Relaxed structures from a DFT study of gaseous MoFCl2; name: dichlorofluoromolybdenum

They can include metastable forms and fragments. An ion may have rearranged or come apart. Learned potentials proposed many of the starting structures.

The neutral form of MoFCl2 (2 Cl, 1 F and 1 Mo atoms, quartet), relaxed in ωB97X-D3(BJ):
4
pbc="F F F"
Mo 0.026 -0.107 0.005
F 0.442 -1.903 0.106
Cl -1.996 0.558 -0.704
Cl 1.528 1.452 0.593

The cation of MoFCl2 (2 Cl, 1 F and 1 Mo atoms, charge +1, triplet), relaxed in ωB97X-D3(BJ):
4
pbc="F F F"
Mo 0.045 -0.189 0.014
F 0.437 -1.913 0.101
Cl -1.827 0.651 -0.652
Cl 1.345 1.451 0.537

The anion of MoFCl2 (2 Cl, 1 F and 1 Mo atoms, charge -1, quintet), relaxed in ωB97X-D3(BJ):
4
pbc="F F F"
Mo 0.052 0.146 0.037
F 0.349 -1.729 -0.408
Cl -2.356 0.018 -0.061
Cl 1.955 1.565 0.432
